Relaxed structures: AlP0.3125Sb0.6875/In0.625Al0.375As on In0.625Al0.375As(001)

Each layer is strained to the substrate's lattice, and an alloy is one quasirandom cell.

Bulk AlP0.3125Sb0.6875, strained in its (001) plane (16 Al, 5 P and 11 Sb atoms), relaxed in r2SCAN+rVV10:
32
Lattice="8.3835 0 0 0 8.3835 0 0 0 11.8898" pbc="T T T"
Al 0.005 4.209 0.778
Al 4.187 4.188 0.817
Al 4.003 0.001 0.925
Al 0.175 8.361 0.893
Sb 6.304 8.359 2.341
Sb 2.073 4.207 2.362
Sb 6.312 4.22 2.359
P 2.064 8.349 2.378
Al 1.962 1.951 3.734
Al 2.079 6.409 3.845
Al 6.46 2.108 3.887
Al 6.294 6.279 3.992
P 0.071 2.097 5.213
Sb 4.159 2.1 5.201
P 0.047 6.29 5.2
P 4.138 6.277 5.187
Al 0.022 8.377 6.44
Al 0.149 4.208 6.531
Al 4.031 4.341 6.638
Al 4.184 8.225 6.55
P 2.065 4.225 8.02
Sb 6.305 4.218 8.05
Sb 6.321 8.361 8.044
Sb 2.072 8.371 8.07
Al 2.094 2.265 9.447
Al 2.071 6.135 9.478
Al 6.281 2.078 9.621
Al 6.303 6.309 9.66
Sb 0.056 2.08 11.139
Sb 4.127 2.083 11.145
Sb 0.061 6.304 11.145
Sb 4.126 6.301 11.151

A superlattice of the two layers (31 Al, 24 As, 17 In, 9 P and 15 Sb atoms), relaxed in r2SCAN:
96
Lattice="8.3835 0 0 0 8.3835 0 0 0 35.5882" pbc="T T T"
Al 0.022 4.224 0.758
Al 4.17 4.185 0.842
Al 0.137 8.338 0.908
Al 4.037 8.378 0.997
Sb 2.059 4.208 2.38
Sb 6.324 4.223 2.352
P 2.049 8.341 2.383
Sb 6.316 8.353 2.408
Al 1.952 1.945 3.743
Al 6.471 2.123 3.907
Al 2.074 6.407 3.863
Al 6.298 6.261 4.021
P 0.074 2.097 5.237
Sb 4.158 2.101 5.208
P 0.049 6.282 5.23
P 4.136 6.27 5.21
Al 0.022 8.374 6.464
Al 0.149 4.205 6.561
Al 4.182 8.225 6.564
Al 4.03 4.334 6.658
P 2.067 4.222 8.043
Sb 6.304 4.212 8.077
Sb 2.075 8.37 8.091
Sb 6.318 8.358 8.064
Al 2.092 2.267 9.469
Al 2.073 6.13 9.497
Al 6.284 2.071 9.647
Al 6.307 6.308 9.684
Sb 0.059 2.077 11.168
Sb 4.124 2.085 11.161
Sb 0.066 6.3 11.172
Sb 4.126 6.289 11.168
Al 0 4.205 12.701
Al 4.189 4.183 12.735
Al 0.188 8.355 12.814
Al 3.989 8.38 12.813
Sb 6.284 8.351 14.209
Sb 2.074 4.2 14.284
Sb 6.308 4.214 14.287
P 2.083 8.343 14.301
Al 1.973 1.943 15.663
Al 6.44 2.067 15.78
Al 2.101 6.399 15.776
Al 6.271 6.306 15.888
P 0.024 6.331 17.046
P 0.047 2.052 17.07
Sb 4.169 2.149 17.138
P 4.158 6.249 17.13
In 0.05 4.21 18.511
Al 4.156 4.355 18.596
In 0.015 8.37 18.599
In 4.183 8.265 18.715
As 6.206 4.235 19.965
As 2.192 4.239 20.067
As 2.065 8.364 20.23
As 6.324 8.364 20.185
In 6.251 2.168 21.611
In 2.139 2.152 21.685
In 6.29 6.231 21.675
In 2.103 6.251 21.753
As 8.356 2.224 23.179
As 4.228 2.108 23.291
As 8.356 6.176 23.259
As 4.23 6.286 23.309
Al 4.236 0.008 24.641
Al 4.231 4.193 24.639
In 8.331 0.026 24.652
Al 8.341 4.179 24.657
As 2.101 4.187 25.891
As 2.207 0.007 26.009
As 6.278 4.188 26.077
As 6.165 0.007 26.192
In 2.139 2.141 27.516
Al 6.251 2.134 27.507
In 2.137 6.245 27.506
Al 6.252 6.252 27.501
As 8.28 2.108 28.89
As 8.28 6.275 28.888
As 4.306 2.224 29.017
As 4.304 6.161 29.016
In 4.231 0.004 30.433
In 8.342 -0.001 30.438
Al 4.247 4.188 30.507
In 8.324 4.191 30.485
As 2.099 0.006 31.934
As 2.192 4.183 31.877
As 6.282 0.005 32.034
As 6.184 4.183 32.04
In 2.112 2.107 33.496
In 2.136 6.274 33.467
In 6.268 2.069 33.618
In 6.251 6.31 33.591
As 0.044 2.062 35.128
As 0.048 6.315 35.051
As 4.141 2.052 35.172
As 4.143 6.32 35.168
